Relaxed structures from a DFT study of the aqueous cleavage of the Si-Ge bond of Si(SiH3)2(OH)-GeH3 (a cluster model of SiGe) by water; 3 further explicit waters

They can include metastable forms and fragments. Learned potentials proposed many of the starting structures.

The reactants' complex (1 Ge, 18 H, 5 O and 3 Si atoms, singlet), relaxed in B3LYP-D4 in a continuum of water:
27
pbc="F F F"
O -0.624 1.201 0.357
Si 0.256 0.861 -1.025
Si 2.044 2.381 -1.053
Si -1.088 1.102 -2.941
Ge 1.15 -1.371 -1.001
O 0.594 -1.777 2.875
O 0.62 0.959 2.784
O -2.811 -0.227 0.745
O -1.684 -2.552 1.569
H -1.473 0.684 0.497
H 2.904 2.113 -2.236
H 1.561 3.786 -1.124
H 2.87 2.231 0.176
H -2.239 0.159 -2.892
H -0.287 0.803 -4.158
H -1.626 2.485 -3.056
H 0.038 -2.441 -0.953
H 1.975 -1.609 -2.286
H 2.085 -1.601 0.207
H 1.326 -2.067 2.309
H 0.644 -0.788 2.856
H 1.514 1.325 2.697
H 0.192 1.12 1.908
H -2.447 -1.108 1.027
H -3.272 -0.397 -0.091
H -1.367 -2.994 0.766
H -0.856 -2.278 2.042

The products' complex (1 Ge, 18 H, 5 O and 3 Si atoms, singlet), relaxed in B3LYP-D4 in a continuum of water:
27
pbc="F F F"
O -0.65 0.954 -1.015
Si 0.779 0.124 -1.021
Si 2.451 1.752 -0.717
Si 0.978 -1.147 -2.994
Ge -1.819 1.473 2.247
O -2.834 -0.634 -0.994
O 0.844 -1.008 0.198
O 1.647 -0.141 2.607
O -1.422 -2.595 0.304
H -1.492 0.422 -1.04
H 2.488 2.686 -1.874
H 2.198 2.544 0.517
H 3.787 1.109 -0.597
H 2.293 -1.842 -3.054
H 0.858 -0.28 -4.197
H -0.095 -2.178 -3.056
H -2.374 1.792 3.649
H -0.426 2.112 2.102
H -1.711 -0.049 2.078
H -3.485 -0.271 -0.374
H -2.426 -1.401 -0.518
H -2.766 2.052 1.184
H 1.121 -0.704 1.105
H 1.273 0.743 2.756
H 2.608 -0.006 2.623
H -0.559 -2.117 0.307
H -1.268 -3.391 -0.226

An intermediate (1 Ge, 18 H, 5 O and 3 Si atoms, singlet), relaxed in B3LYP-D4 in a continuum of water:
27
pbc="F F F"
O 0.071 0.933 -0.352
Si -1.406 0.58 0.341
Si -3.025 1.327 -1.183
Si -1.511 1.482 2.517
Ge 2.527 0.743 1.748
O 3.272 -1.363 -1.248
O -0.749 -2.444 -1.868
O -1.629 -1.083 0.405
O 1.013 -0.62 -2.216
H 0.86 0.956 0.304
H -2.828 0.656 -2.496
H -2.907 2.796 -1.373
H -4.391 1.017 -0.687
H -0.884 2.829 2.552
H -0.827 0.596 3.495
H -2.937 1.612 2.923
H 3.539 1.871 2.239
H 3.679 -0.237 1.202
H 2.395 0.012 3.157
H 3.322 -2.319 -1.084
H 3.375 -0.949 -0.364
H -1.18 -2.059 -1.069
H -1.439 -2.468 -2.55
H 0.659 0.057 -1.544
H -1.255 -1.575 1.154
H 0.341 -1.4 -2.165
H 1.913 -0.949 -1.84

A reactant or product on its own (8 H, 2 O and 3 Si atoms, singlet), relaxed in B3LYP-D4 in a continuum of water:
13
pbc="F F F"
O -1.272 -1.494 0.429
Si -0.25 -0.18 0.429
O -0.117 0.49 1.946
Si -1.259 1.321 -1.077
Si 1.951 -0.82 -0.104
H -1.014 -2.288 0.924
H -0.899 0.903 2.347
H -2.605 1.724 -0.587
H -0.422 2.542 -1.217
H -1.409 0.693 -2.417
H 2.867 0.349 -0.034
H 1.998 -1.378 -1.482
H 2.433 -1.861 0.844
